Relaxed structures: Cmc21 ZrGeTe4(010) on P63/mmc SrIn2P2(0001)

2 cells of ZrGeTe4(010) on 6 of SrIn2P2(0001), with [100] along [11-20]; the film is strained by +2.8% and −3.8% in the plane and +1.0% along its normal. The learned potential PET-MAD placed the film on the substrate, for up to three pairs of terminations. DFT then relaxed up to 6 Å on each side of the interface, with the rest of the substrate held and the rest of the film rigid, and the same atoms of each slab alone.

The interface (12 Ge, 36 In, 36 P, 18 Sr, 48 Te and 12 Zr atoms), relaxed in r2SCAN+rVV10:
162
Lattice="4.1076 0 0 0 21.3436 0 0 0 64" pbc="T T F"
In 2.053 1.188 7.094
In 0 4.745 7.094
In 2.053 8.302 7.094
In 0 11.859 7.094
In 2.053 15.417 7.094
In 0 18.974 7.094
P 0 2.374 8.306
P 2.054 5.932 8.306
P 0 9.489 8.306
P 2.054 13.046 8.306
P 0 16.604 8.306
P 2.054 20.161 8.306
Sr 0 0.002 10.233
Sr 2.054 3.559 10.233
Sr 0 7.116 10.233
Sr 2.054 10.674 10.233
Sr 0 14.231 10.233
Sr 2.054 17.788 10.233
P 2.054 1.186 12.216
P 0 4.743 12.216
P 2.054 8.3 12.216
P 0 11.858 12.216
P 2.054 15.415 12.216
P 0 18.972 12.216
In 0 2.372 13.351
In 2.054 5.929 13.351
In 0 9.486 13.351
In 2.054 13.043 13.351
In 0 16.601 13.351
In 2.054 20.158 13.351
In 0 2.372 16.13
In 2.054 5.929 16.13
In 0 9.486 16.13
In 2.054 13.043 16.13
In 0 16.601 16.13
In 2.054 20.158 16.13
P 2.054 1.186 17.264
P 0 4.743 17.264
P 2.054 8.3 17.264
P 0 11.858 17.264
P 2.054 15.415 17.264
P 0 18.972 17.264
Sr 0 0 19.21
Sr 2.054 3.557 19.21
Sr 0 7.114 19.21
Sr 2.054 10.672 19.21
Sr 0 14.229 19.21
Sr 2.054 17.786 19.21
P 0 2.372 21.156
P 2.054 5.929 21.156
P 0 9.486 21.156
P 2.054 13.043 21.156
P 0 16.601 21.156
P 2.054 20.158 21.156
In 2.054 1.186 22.291
In 0 4.743 22.291
In 2.054 8.3 22.291
In 0 11.858 22.291
In 2.054 15.415 22.291
In 0 18.972 22.291
In 2.054 1.186 25.07
In 0 4.743 25.07
In 2.054 8.3 25.07
In 0 11.858 25.07
In 2.054 15.415 25.07
In 0 18.972 25.07
P 0 2.372 26.204
P 2.054 5.929 26.204
P 0 9.486 26.204
P 2.054 13.043 26.204
P 0 16.601 26.204
P 2.054 20.158 26.204
Sr 2.015 17.805 28.033
Sr 0.054 7.096 28.092
Sr 0.025 14.199 28.133
Sr 4.062 0.073 28.2
Sr 2.03 3.469 28.217
Sr 2.067 10.714 28.191
P 2.211 8.386 29.933
P 4.005 18.961 29.908
P 4.081 4.652 30.086
P 2.104 15.354 30.059
P 1.983 1.158 30.251
P 4.062 11.918 30.644
In 2.055 5.919 30.905
In 0.019 16.646 31.003
In 1.945 20.126 31.069
In 0.162 9.346 31.33
In 1.976 13.249 31.611
In 4.038 2.295 31.848
Te 1.6 17.911 33.029
Te 1.021 7.184 33.161
Te 1.523 14.694 34.277
Te 1.353 4.312 34.552
Te 3.487 20.085 34.689
Te 3.309 9.433 34.823
Zr 3.555 16.895 34.96
Zr 3.304 6.354 35.241
Te 3.437 1.781 36.486
Te 3.43 12.439 36.515
Ge 1.439 20.349 36.465
Ge 1.269 9.697 36.565
Te 1.485 17.728 36.983
Ge 3.41 4.328 37.206
Ge 3.452 14.977 37.18
Te 1.261 7.146 37.261
Zr 1.38 0.993 38.49
Zr 1.371 11.673 38.517
Te 1.376 3.967 38.958
Te 1.376 14.639 38.958
Te 3.428 9.624 39.281
Te 3.428 20.296 39.281
Te 3.431 1.331 40.644
Te 3.431 12.003 40.644
Te 3.429 6.667 41.264
Te 3.429 17.339 41.264
Te 3.429 4.285 42.626
Te 3.429 14.957 42.626
Te 1.375 9.309 42.952
Te 1.375 19.981 42.952
Zr 1.375 6.339 43.434
Zr 1.375 17.01 43.434
Te 1.375 1.787 44.654
Ge 3.427 9.654 44.687
Te 1.375 12.459 44.654
Ge 3.427 20.326 44.687
Ge 1.376 4.315 45.428
Ge 1.376 14.987 45.428
Te 3.429 7.124 45.461
Te 3.429 17.796 45.461
Zr 3.431 0.999 46.681
Zr 3.431 11.671 46.681
Te 3.43 3.967 47.164
Te 3.43 14.639 47.164
Te 1.374 9.624 47.487
Te 1.374 20.296 47.487
Te 1.377 1.331 48.85
Te 1.377 12.003 48.85
Te 1.375 6.667 49.47
Te 1.375 17.339 49.47
Te 1.375 4.285 50.832
Te 1.375 14.957 50.832
Te 3.429 9.309 51.158
Te 3.429 19.981 51.158
Zr 3.429 6.339 51.64
Zr 3.429 17.01 51.64
Te 3.433 1.814 52.867
Ge 1.372 9.682 52.871
Te 3.433 12.485 52.867
Ge 1.372 20.354 52.871
Ge 3.433 4.349 53.647
Te 1.373 7.148 53.645
Ge 3.433 15.021 53.647
Te 1.373 17.82 53.645
Zr 1.38 0.98 54.877
Zr 1.38 11.652 54.877
Te 1.378 3.997 55.377
Te 1.378 14.669 55.377
Te 3.431 9.596 55.712
Te 3.431 20.268 55.712
Te 3.437 1.349 56.978
Te 3.437 12.021 56.978

The strained slab of Cmc21 ZrGeTe4(010) alone (12 Ge, 48 Te and 12 Zr atoms), relaxed in r2SCAN+rVV10:
72
Lattice="4.1076 0 0 0 21.3436 0 0 0 38.4" pbc="T T F"
Te 1.376 6.622 7.247
Te 1.376 17.293 7.247
Te 1.376 4.223 8.546
Te 1.376 14.895 8.547
Te 3.429 9.286 8.848
Te 3.428 19.957 8.848
Zr 3.429 6.276 9.379
Zr 3.429 16.947 9.379
Te 3.428 1.76 10.617
Ge 1.375 9.638 10.586
Te 3.428 12.432 10.617
Ge 1.374 20.31 10.586
Ge 3.429 4.295 11.376
Te 1.376 7.109 11.379
Ge 3.429 14.967 11.377
Te 1.376 17.781 11.379
Zr 1.373 0.949 12.617
Zr 1.373 11.62 12.617
Te 1.374 3.927 13.095
Te 1.374 14.598 13.095
Te 3.425 9.584 13.418
Te 3.425 20.255 13.418
Te 3.429 1.291 14.781
Te 3.429 11.963 14.781
Te 3.426 6.626 15.4
Te 3.426 17.298 15.4
Te 3.426 4.244 16.763
Te 3.426 14.916 16.763
Te 1.373 9.268 17.089
Te 1.373 19.94 17.089
Zr 1.373 6.298 17.571
Zr 1.373 16.97 17.571
Te 1.373 1.746 18.791
Ge 3.424 9.613 18.824
Te 1.373 12.418 18.791
Ge 3.424 20.285 18.824
Ge 1.374 4.275 19.565
Te 3.426 7.083 19.598
Ge 1.374 14.947 19.565
Te 3.426 17.755 19.598
Zr 3.429 0.959 20.818
Zr 3.429 11.63 20.818
Te 3.428 3.927 21.302
Te 3.428 14.598 21.302
Te 1.371 9.584 21.624
Te 1.371 20.255 21.624
Te 1.375 1.291 22.987
Te 1.375 11.963 22.987
Te 1.372 6.626 23.607
Te 1.372 17.298 23.607
Te 1.372 4.244 24.969
Te 1.372 14.916 24.969
Te 3.426 9.268 25.295
Te 3.426 19.94 25.295
Zr 3.427 6.298 25.777
Zr 3.427 16.97 25.777
Te 3.43 1.773 27.004
Ge 1.37 9.642 27.008
Te 3.43 12.445 27.004
Ge 1.37 20.314 27.008
Ge 3.43 4.308 27.784
Te 1.371 7.107 27.782
Ge 3.43 14.98 27.784
Te 1.371 17.779 27.782
Zr 1.378 0.94 29.014
Zr 1.378 11.612 29.014
Te 1.376 3.956 29.514
Te 1.376 14.628 29.514
Te 3.429 9.556 29.849
Te 3.429 20.227 29.849
Te 3.435 1.309 31.115
Te 3.435 11.981 31.115
